Relaxed point defects in Zn2MgIn4Al3SnSbN12 (P1)

Each is one defect in a periodic cell, named by the atoms that it adds and removes. Nearby atoms may have rearranged, and its site needn't be the most stable one. Unless it was free, the lattice is the bulk crystal's, which may come from another functional.

One N vacancy (Al12In16Mg4N47Sb4Sn4Zn8, charge +1), loosely relaxed in r2SCAN+rVV10:
95
Lattice="-0.0162 0.0134 10.8226 5.003 -8.6556 5.4105 8.3717 8.6718 5.4106" pbc="T T T"
Sn 1.679 -1.014 2.667
In 3.419 1.829 2.659
N 4.844 -1.037 4.701
N 1.803 -0.902 4.741
N 3.334 -4.014 4.817
N 3.517 1.812 4.85
N 5.048 4.655 4.849
Sb 4.942 -2.924 5.399
Al 3.351 -0.046 5.392
In 6.646 0.007 5.376
Al 5.063 2.788 5.405
Sb 6.709 5.74 5.415
N 3.506 -5.925 7.27
N 3.342 -0.109 7.26
N 5.185 2.736 7.284
N 5.004 -2.854 7.383
N 6.719 5.8 7.392
N 9.975 5.75 7.416
N 4.993 -8.578 7.549
N 8.296 -2.916 7.48
N 6.672 0.08 7.545
N 8.243 2.794 7.545
N 6.57 -5.87 7.588
Mg 6.634 -3.895 7.894
Al 4.996 -6.758 8.085
In 3.291 -3.944 8.082
Sn 1.673 -1.006 8.076
Zn 4.993 -0.951 8.071
Sn 8.37 -0.979 8.072
In 3.399 1.847 8.094
Al 6.693 1.907 8.089
In 10.085 1.865 8.076
In 5.011 4.714 8.083
Mg 8.35 4.767 8.079
N 4.847 -6.665 9.982
N 6.539 1.987 9.983
N 4.847 -1.066 10.134
N 11.539 -1.027 10.136
N 1.799 -0.91 10.148
N 8.315 4.913 10.137
N 8.496 -0.892 10.151
N 3.331 -4.01 10.269
N 3.509 1.79 10.277
N 10.205 1.811 10.262
N 5.005 4.656 10.27
In 6.655 -5.929 10.843
Sb 5.087 -3.015 10.752
Zn 1.686 -2.864 10.827
Al 3.351 -0.066 10.805
In 6.622 0.008 10.797
Al 10.053 -0.01 10.808
Al 5.05 2.784 10.807
Al 11.743 2.8 10.796
In 8.356 2.851 10.815
Sb 6.648 5.741 10.823
Zn 10.027 5.798 10.813
Zn 8.625 -2.724 10.907
N 3.493 -5.925 12.684
N 3.335 -0.116 12.676
N 10.025 -0.118 12.676
N 5.185 2.741 12.69
N 5.049 -2.865 12.75
N 8.28 -2.915 12.813
N 6.711 5.816 12.8
N 9.969 5.761 12.812
N 4.988 -8.569 12.961
N 6.554 -5.848 12.956
N 6.668 0.089 12.965
N 8.238 2.801 12.96
In 3.326 -3.918 13.43
Zn 4.996 -0.978 13.43
Al 4.985 -6.746 13.5
Mg 6.644 -3.877 13.513
Sn 8.352 -0.986 13.505
Zn 11.69 -0.948 13.466
Al 6.688 1.916 13.503
In 10.078 1.861 13.482
In 5.016 4.723 13.476
Mg 8.341 4.779 13.474
N 4.856 -6.657 15.394
N 6.527 2.003 15.397
N 11.521 -1.023 15.54
N 8.339 4.916 15.539
N 6.626 -3.742 15.585
N 8.484 -0.913 15.578
N 10.196 1.804 15.667
In 6.67 -5.821 16.229
Al 10.03 -0.023 16.214
In 13.32 0.002 16.207
Al 11.716 2.807 16.214
In 8.357 2.852 16.223
Zn 8.335 -2.86 16.264
N 10.027 -0.098 18.086
Zn 11.682 -0.937 18.882
In 13.335 0.031 21.61

One N vacancy (Al12In16Mg4N47Sb4Sn4Zn8, charge -1), loosely relaxed in r2SCAN+rVV10:
95
Lattice="-0.0162 0.0134 10.8226 5.003 -8.6556 5.4105 8.3717 8.6718 5.4106" pbc="T T T"
Sn 1.677 -0.996 2.677
In 3.401 1.852 2.698
N 4.852 -1.071 4.703
N 1.808 -0.913 4.747
N 3.332 -4.027 4.813
N 3.616 1.716 4.848
N 5.105 4.609 4.844
Zn 1.662 -2.869 5.402
Sb 4.958 -2.949 5.42
Al 3.367 -0.063 5.387
Al 5.102 2.744 5.392
Sb 6.69 5.726 5.42
N 3.501 -5.927 7.269
N 3.34 -0.126 7.258
N 5.204 2.72 7.282
N 5.031 -2.876 7.412
N 8.276 -2.937 7.45
N 6.722 5.798 7.403
N 9.968 5.765 7.437
N 6.566 -5.863 7.528
N 6.685 0.07 7.542
N 4.982 -8.563 7.572
N 8.255 2.79 7.553
Al 5.016 -6.727 8.102
In 3.286 -3.945 8.094
Mg 6.651 -3.92 8.11
Sn 1.668 -0.996 8.084
Sn 8.362 -1.016 8.095
Zn 4.988 -0.945 8.078
In 3.382 1.85 8.062
Al 6.702 1.896 8.091
In 10.096 1.851 8.081
In 5.007 4.703 8.072
Mg 8.352 4.766 8.088
N 4.927 -6.571 9.995
N 6.548 1.983 9.986
N 11.528 -1.037 10.143
N 4.771 -0.909 10.121
N 8.321 4.906 10.146
N 8.464 -1.019 10.184
N 1.769 -0.871 10.16
N 3.215 -4.006 10.275
N 10.187 1.768 10.271
N 3.494 1.851 10.259
N 5.027 4.664 10.269
Sb 4.98 -2.906 10.645
In 5.008 -8.561 10.791
Al 3.379 -5.844 10.8
In 6.88 -5.576 10.775
Zn 8.377 -3.061 10.834
Zn 1.647 -2.836 10.843
Al 10.013 -0.076 10.812
Al 3.308 0.022 10.811
In 6.613 -0.014 10.794
In 13.32 0.038 10.806
Al 5.052 2.79 10.807
In 8.356 2.842 10.819
Al 11.729 2.786 10.793
Sb 6.662 5.756 10.829
N 3.489 -5.925 12.689
N 5.031 -2.846 12.678
N 3.318 -0.087 12.68
N 10.027 -0.127 12.681
N 5.194 2.733 12.691
N 8.287 -2.931 12.828
N 6.706 5.805 12.807
N 9.965 5.767 12.814
N 6.556 -5.867 12.947
N 4.977 -8.573 12.96
N 6.675 0.082 12.967
N 8.25 2.799 12.965
In 3.34 -3.904 13.411
Zn 4.981 -0.981 13.419
Al 5.004 -6.74 13.481
Mg 6.618 -3.885 13.454
Sn 8.355 -1.016 13.489
Zn 11.692 -0.954 13.486
In 10.086 1.845 13.492
Al 6.698 1.907 13.505
In 4.997 4.715 13.487
Mg 8.342 4.779 13.487
N 4.835 -6.656 15.384
N 6.592 1.983 15.4
N 6.619 -3.732 15.528
N 8.34 4.927 15.548
N 11.56 -1.002 15.565
N 8.504 -0.921 15.569
N 10.226 1.789 15.676
In 6.659 -5.788 16.204
In 6.637 -0.004 16.189
Al 10.043 -0.034 16.224
In 8.394 2.862 16.226
Zn 8.322 -2.875 16.251
N 10.015 -0.116 18.1
Zn 11.687 -0.946 18.885

One N vacancy (Al12In16Mg4N47Sb4Sn4Zn8, atomic moments summing to 0.6 μB), loosely relaxed in r2SCAN+rVV10:
95
Lattice="-0.0162 0.0134 10.8226 5.003 -8.6556 5.4105 8.3717 8.6718 5.4106" pbc="T T T"
Sn 1.677 -1.008 2.67
In 3.406 1.839 2.679
N 4.85 -1.056 4.704
N 1.806 -0.914 4.742
N 3.335 -4.022 4.816
N 3.57 1.753 4.848
N 5.072 4.632 4.844
Zn 1.659 -2.873 5.403
Sb 4.951 -2.938 5.41
Al 3.357 -0.057 5.389
Al 5.077 2.762 5.397
Sb 6.698 5.733 5.419
N 3.504 -5.928 7.27
N 3.34 -0.123 7.259
N 5.193 2.728 7.281
N 5.022 -2.867 7.398
N 6.718 5.796 7.399
N 9.972 5.754 7.423
N 6.564 -5.873 7.549
N 8.281 -2.929 7.471
N 6.677 0.076 7.543
N 4.986 -8.575 7.559
N 8.248 2.791 7.55
Mg 6.639 -3.916 8.014
Al 5.005 -6.748 8.096
In 3.291 -3.946 8.087
Sn 1.67 -1.004 8.08
Sn 8.364 -0.997 8.081
Zn 4.99 -0.948 8.074
In 3.387 1.846 8.072
Al 6.696 1.903 8.089
In 10.092 1.858 8.079
In 5.008 4.705 8.08
Mg 8.351 4.766 8.083
N 4.892 -6.623 9.991
N 6.542 1.99 9.984
N 4.802 -0.974 10.126
N 11.531 -1.033 10.14
N 8.317 4.91 10.141
N 1.782 -0.894 10.154
N 8.479 -0.945 10.166
N 3.291 -4.004 10.271
N 3.498 1.823 10.264
N 10.196 1.791 10.267
N 5.013 4.661 10.271
Sb 5.044 -2.945 10.702
In 4.984 -8.612 10.794
In 6.766 -5.727 10.792
Zn 1.673 -2.854 10.832
Al 3.324 -0.017 10.807
In 6.614 0.004 10.796
Al 10.034 -0.04 10.812
In 13.336 0.027 10.797
Al 5.048 2.787 10.806
In 8.356 2.847 10.817
Al 11.737 2.792 10.795
Sb 6.654 5.749 10.827
Zn 8.53 -2.853 10.879
N 3.491 -5.925 12.686
N 5.04 -2.853 12.717
N 3.325 -0.103 12.677
N 10.025 -0.124 12.681
N 5.187 2.734 12.689
N 8.281 -2.923 12.823
N 6.709 5.809 12.804
N 9.967 5.76 12.815
N 4.981 -8.574 12.962
N 6.555 -5.861 12.95
N 6.67 0.086 12.968
N 8.244 2.798 12.963
In 3.335 -3.912 13.42
Zn 4.986 -0.978 13.428
Al 4.996 -6.745 13.487
Mg 6.629 -3.885 13.482
Sn 8.352 -0.999 13.501
Zn 11.69 -0.953 13.479
Al 6.692 1.912 13.504
In 10.083 1.853 13.488
In 5.006 4.716 13.476
Mg 8.341 4.777 13.482
N 4.843 -6.659 15.386
N 6.56 1.997 15.398
N 8.338 4.92 15.544
N 6.623 -3.737 15.554
N 11.542 -1.012 15.555
N 8.493 -0.917 15.576
N 10.214 1.798 15.672
In 6.662 -5.806 16.213
In 6.632 0.011 16.193
Al 10.038 -0.027 16.22
Al 11.741 2.816 16.212
In 8.376 2.855 16.226
Zn 8.325 -2.868 16.262
N 10.02 -0.108 18.094
Zn 11.684 -0.943 18.883

One N vacancy (Al12In16Mg4N47Sb4Sn4Zn8, charge +3), relaxed in r2SCAN+rVV10:
95
Lattice="-0.0162 0.0134 10.8226 5.003 -8.6556 5.4105 8.3717 8.6718 5.4106" pbc="T T T"
In 3.437 1.872 2.686
Sn 1.959 -1.179 2.764
N 4.849 -1.037 4.707
N 3.344 -4.021 4.849
N 1.818 -0.907 4.772
N 3.529 1.806 4.85
N 5.03 4.647 4.846
Sb 4.981 -2.925 5.41
Al 3.398 -0.007 5.402
Al 5.077 2.785 5.39
Sb 6.659 5.713 5.403
N 3.504 -5.939 7.287
N 3.384 -0.11 7.258
N 5.203 2.729 7.269
N 5.034 -2.876 7.389
N 8.322 -2.904 7.403
N 10.006 5.704 7.399
N 6.746 5.793 7.385
N 6.591 -5.878 7.529
N 6.685 0.078 7.547
N 8.255 2.79 7.545
Sn 1.742 -1.024 8.035
In 3.296 -3.897 8.067
Mg 6.699 -3.849 8.063
Zn 5.037 -0.968 8.061
Sn 8.374 -1 8.079
In 10.077 1.844 8.086
In 3.421 1.857 8.087
Al 6.702 1.906 8.087
In 4.99 4.692 8.061
Mg 8.349 4.746 8.083
Al 5.01 -6.35 8.226
N 4.874 -6.68 10.018
N 6.543 1.997 9.976
N 6.639 -3.756 10.124
N 4.836 -1.035 10.129
N 11.504 -1.047 10.129
N 1.823 -0.935 10.147
N 8.329 4.91 10.128
N 8.5 -0.906 10.153
N 5.02 4.654 10.247
N 3.343 -4.021 10.25
N 3.511 1.801 10.269
N 10.218 1.801 10.271
Sb 4.973 -2.922 10.814
Zn 8.353 -2.858 10.817
Al 3.357 -0.024 10.783
In 6.65 0.019 10.762
Al 10.027 -0.023 10.802
Al 5.057 2.789 10.801
In 8.36 2.839 10.807
Al 11.741 2.786 10.807
Sb 6.654 5.708 10.828
Zn 10.019 5.737 10.83
In 6.73 -5.788 10.852
N 3.5 -5.951 12.683
N 3.353 -0.085 12.669
N 10.026 -0.091 12.678
N 5.187 2.749 12.683
N 5.021 -2.85 12.797
N 8.304 -2.9 12.817
N 9.955 5.747 12.813
N 6.721 5.8 12.797
N 6.658 0.105 12.934
N 8.241 2.803 12.949
N 5.007 -8.585 13.027
N 6.58 -5.852 12.975
Al 5.023 -6.717 13.474
In 3.372 -4.003 13.49
Mg 6.67 -3.869 13.488
Zn 5.059 -0.963 13.475
Sn 8.318 -0.991 13.484
Al 6.687 1.927 13.495
In 10.054 1.87 13.508
In 4.998 4.732 13.476
Mg 8.329 4.766 13.491
Zn 11.361 -1.15 13.582
N 4.863 -6.63 15.39
N 6.541 1.998 15.385
N 6.635 -3.732 15.547
N 8.494 -0.897 15.549
N 11.542 -1.023 15.555
N 8.323 4.925 15.552
N 10.201 1.812 15.674
In 6.697 -5.787 16.197
Zn 8.35 -2.848 16.23
In 6.653 0.027 16.207
Al 10.018 -0.013 16.215
In 13.326 0.013 16.242
Al 11.713 2.798 16.224
In 8.351 2.851 16.228
Zn 10.032 5.774 16.212
N 10.024 -0.097 18.077
Zn 11.637 -0.972 18.83
In 13.307 -0.01 21.151

One N vacancy (Al12In16Mg4N47Sb4Sn4Zn8, charge +2, atomic moments summing to 0.6 μB), loosely relaxed in r2SCAN+rVV10:
95
Lattice="-0.0162 0.0134 10.8226 5.003 -8.6556 5.4105 8.3717 8.6718 5.4106" pbc="T T T"
Sn 1.709 -1.034 2.624
In 3.437 1.847 2.673
N 4.853 -1.04 4.711
N 1.806 -0.906 4.698
N 3.352 -4.024 4.849
N 3.524 1.801 4.845
N 5.032 4.645 4.843
Sb 4.982 -2.927 5.408
Al 3.365 -0.031 5.368
Al 5.072 2.778 5.386
Sb 6.665 5.713 5.395
N 3.349 -0.128 7.239
N 3.508 -5.936 7.284
N 5.201 2.721 7.268
N 5.038 -2.879 7.387
N 8.319 -2.905 7.406
N 9.993 5.732 7.396
N 6.737 5.771 7.378
N 6.601 -5.866 7.523
N 6.685 0.074 7.548
N 8.257 2.786 7.547
Zn 5.014 -0.965 8.043
In 3.29 -3.893 8.056
Mg 6.696 -3.856 8.068
Sn 1.686 -1.003 8.058
Sn 8.381 -0.999 8.078
In 3.414 1.835 8.073
Al 6.703 1.901 8.087
In 10.089 1.85 8.084
In 4.992 4.686 8.064
Mg 8.359 4.749 8.078
Al 5.022 -6.407 8.199
N 4.873 -6.67 10.007
N 6.552 1.991 9.977
N 6.646 -3.759 10.131
N 4.853 -1.037 10.118
N 1.837 -0.934 10.146
N 8.329 4.911 10.132
N 3.346 -4.02 10.243
N 11.554 -1.029 10.154
N 8.516 -0.909 10.154
N 3.523 1.799 10.257
N 10.221 1.802 10.271
N 5.025 4.652 10.252
Sb 4.976 -2.923 10.812
Zn 8.357 -2.862 10.821
Al 3.375 -0.03 10.786
In 6.66 0.011 10.771
Al 10.047 -0.025 10.803
Al 5.064 2.785 10.799
In 8.369 2.844 10.806
Al 11.75 2.784 10.801
Sb 6.658 5.717 10.834
Zn 10.028 5.791 10.796
In 6.719 -5.797 10.857
N 3.507 -5.923 12.701
N 3.345 -0.105 12.663
N 10.034 -0.099 12.681
N 5.193 2.745 12.682
N 5.03 -2.852 12.79
N 8.304 -2.906 12.822
N 6.718 5.812 12.806
N 9.954 5.766 12.797
N 6.655 0.093 12.944
N 4.991 -8.575 12.963
N 6.568 -5.865 12.989
N 8.247 2.797 12.952
Al 5.01 -6.75 13.501
In 3.337 -3.937 13.486
Mg 6.665 -3.879 13.486
Zn 5.006 -0.968 13.474
Sn 8.325 -0.996 13.49
Al 6.691 1.919 13.495
In 10.066 1.866 13.512
In 4.999 4.728 13.472
Mg 8.336 4.769 13.479
Zn 11.418 -1.141 13.563
N 4.869 -6.678 15.417
N 6.542 1.996 15.386
N 6.639 -3.733 15.545
N 11.54 -1.025 15.546
N 8.325 4.916 15.54
N 8.498 -0.895 15.557
N 10.208 1.812 15.683
In 8.359 8.646 16.086
In 6.704 -5.79 16.187
Zn 8.352 -2.852 16.232
In 6.646 0.021 16.206
Al 10.03 -0.016 16.223
In 13.344 0.01 16.215
Al 11.726 2.802 16.234
In 8.353 2.85 16.228
Zn 10.036 5.771 16.218
N 10.039 -0.102 18.089
Zn 11.684 -0.945 18.874
